Relaxed structures: P63/mmc Zr(0001) on P4/nmm SrHCl(001)

9 cells of Zr(0001) on 5 of SrHCl(001), with [1-100] along [110]; the film is strained by +3.0% and −0.8% in the plane and −0.8% along its normal. The learned potential PET-MAD placed the film on the substrate, for up to three pairs of terminations. DFT then relaxed up to 6 Å on each side of the interface, with the rest of the substrate held and the rest of the film rigid, and the same atoms of each slab alone.

The interface (Cl30H30Sr30Zr45), relaxed in r2SCAN+rVV10:
135
Lattice="4.0846 4.0846 0 -12.2537 8.1691 0 0 0 44.8" pbc="T T F"
Cl -6.124 4.09 6.611
Cl -2.04 4.09 6.611
Cl 2.045 4.09 6.611
Cl -10.209 8.174 6.611
Cl -6.124 8.174 6.611
Sr 0.003 2.046 7.725
Sr -8.166 6.13 7.725
Sr -4.081 6.13 7.725
Sr 0.003 6.13 7.725
Sr -8.166 10.215 7.725
H 0.001 0.001 9.129
H -2.044 2.044 9.128
H 2.04 2.044 9.128
H -4.084 4.086 9.129
H 0.001 4.086 9.129
H -6.129 6.129 9.128
H -2.044 6.129 9.128
H -8.168 8.17 9.129
H -4.084 8.17 9.129
H -6.129 10.213 9.128
Sr -6.128 4.087 10.524
Sr -2.043 4.087 10.524
Sr 2.041 4.087 10.524
Sr -10.213 8.171 10.524
Sr -6.128 8.171 10.524
Cl 0 2.042 11.576
Cl -8.169 6.127 11.576
Cl -4.085 6.127 11.576
Cl 0 6.127 11.576
Cl -8.169 10.211 11.576
Cl -6.127 4.085 13.632
Cl -2.042 4.085 13.632
Cl 2.042 4.085 13.632
Cl -10.211 8.169 13.632
Cl -6.127 8.169 13.632
Sr 0 2.042 14.666
Sr -8.169 6.127 14.666
Sr -4.085 6.127 14.666
Sr 0 6.127 14.666
Sr -8.169 10.211 14.666
H 0 0 16.075
H -2.042 2.042 16.075
H 2.042 2.042 16.075
H -4.085 4.085 16.075
H 0 4.085 16.075
H -6.127 6.127 16.075
H -2.042 6.127 16.075
H -8.169 8.169 16.075
H -4.085 8.169 16.075
H -6.127 10.211 16.075
Sr -6.127 4.085 17.483
Sr -2.042 4.085 17.483
Sr 2.042 4.085 17.483
Sr -10.211 8.169 17.483
Sr -6.127 8.169 17.483
Cl 0 2.042 18.518
Cl -8.169 6.127 18.518
Cl -4.085 6.127 18.518
Cl 0 6.127 18.518
Cl -8.169 10.211 18.518
Cl -6.127 4.085 20.574
Cl -2.042 4.085 20.574
Cl 2.042 4.085 20.574
Cl -10.211 8.169 20.574
Cl -6.127 8.169 20.574
Sr 0.009 2.042 21.59
Sr -8.172 6.111 21.624
Sr -4.087 6.125 21.593
Sr -0.017 6.121 21.626
Sr -8.169 10.22 21.591
H 0.012 0.014 23.016
H -2.028 2.037 22.995
H 2.054 2.055 23.016
H -4.104 4.109 23.043
H 0.001 4.051 22.989
H -6.1 6.108 23.043
H -2.096 6.13 23.034
H -4.079 8.117 23.033
H -8.172 8.183 22.991
H -6.156 10.213 22.985
Sr -2.055 4.047 24.404
Sr 2.064 4.109 24.403
Sr -10.184 8.188 24.398
Sr -6.159 8.16 24.401
Sr -6.113 4.099 24.477
Cl -0.062 6.039 25.203
Cl -8.249 6.072 25.207
Cl 0.066 2.062 25.477
Cl -8.148 10.269 25.459
Cl -4.031 6.19 25.727
Zr 0.008 5.72 27.825
Zr -8.603 6.152 27.829
Zr -1.054 2.383 28.015
Zr -7.828 9.184 28.009
Zr -3.284 4.601 28.144
Zr -5.624 6.944 28.143
Zr 2.016 3.38 28.294
Zr -10.94 8.164 28.279
Zr -2.43 7.797 28.361
Zr -1.298 4.341 30.46
Zr -5.888 8.93 30.462
Zr 0.75 1.93 30.57
Zr -4.569 3.312 30.601
Zr 1.725 5.3 30.578
Zr -6.922 5.668 30.599
Zr -3.796 6.435 30.598
Zr -9.021 7.879 30.569
Zr -8.291 10.983 30.57
Zr -1.069 2.356 33.129
Zr 2.108 3.264 33.129
Zr -3.338 4.625 33.129
Zr -0.161 5.533 33.129
Zr -8.784 5.987 33.129
Zr -5.607 6.894 33.129
Zr -2.43 7.802 33.129
Zr -11.053 8.256 33.129
Zr -7.876 9.163 33.129
Zr 0.8 1.956 35.723
Zr -4.646 3.317 35.723
Zr -1.469 4.225 35.723
Zr 1.708 5.133 35.723
Zr -6.915 5.586 35.723
Zr -3.738 6.494 35.723
Zr -9.184 7.856 35.723
Zr -6.007 8.763 35.723
Zr -8.277 11.033 35.723
Zr -1.068 2.372 38.132
Zr 2.109 3.279 38.132
Zr -3.337 4.641 38.132
Zr -0.16 5.548 38.132
Zr -8.783 6.002 38.132
Zr -5.606 6.91 38.132
Zr -2.429 7.818 38.132
Zr -11.052 8.271 38.132
Zr -7.876 9.179 38.132

The strained slab of P63/mmc Zr(0001) alone (Zr45), relaxed in r2SCAN+rVV10:
45
Lattice="4.0846 4.0846 0 -12.2537 8.1691 0 0 0 23.04" pbc="T T F"
Zr -0.625 2.785 6.525
Zr 2.552 3.693 6.525
Zr -6.071 4.146 6.525
Zr -2.894 5.054 6.525
Zr 0.282 5.962 6.525
Zr -8.341 6.416 6.525
Zr -5.164 7.323 6.525
Zr -10.61 8.685 6.525
Zr -7.433 9.592 6.525
Zr -1.935 1.496 8.915
Zr 1.242 2.404 8.915
Zr -4.204 3.765 8.915
Zr -1.027 4.673 8.915
Zr -6.474 6.035 8.915
Zr -3.297 6.942 8.915
Zr -8.743 8.304 8.915
Zr -5.566 9.212 8.915
Zr -7.835 11.481 8.915
Zr -0.645 2.78 11.516
Zr 2.532 3.688 11.516
Zr -6.091 4.142 11.516
Zr -2.914 5.05 11.516
Zr 0.263 5.957 11.516
Zr -8.36 6.411 11.516
Zr -5.183 7.319 11.516
Zr -10.629 8.68 11.516
Zr -7.452 9.588 11.516
Zr -1.952 1.473 14.11
Zr 1.224 2.38 14.11
Zr -4.222 3.742 14.11
Zr -1.045 4.65 14.11
Zr -6.491 6.011 14.11
Zr -3.314 6.919 14.11
Zr -8.76 8.28 14.11
Zr -5.583 9.188 14.11
Zr -7.852 11.457 14.11
Zr -0.644 2.796 16.519
Zr 2.533 3.704 16.519
Zr -6.09 4.158 16.519
Zr -2.913 5.065 16.519
Zr 0.264 5.973 16.519
Zr -8.359 6.427 16.519
Zr -5.182 7.335 16.519
Zr -10.628 8.696 16.519
Zr -7.451 9.604 16.519
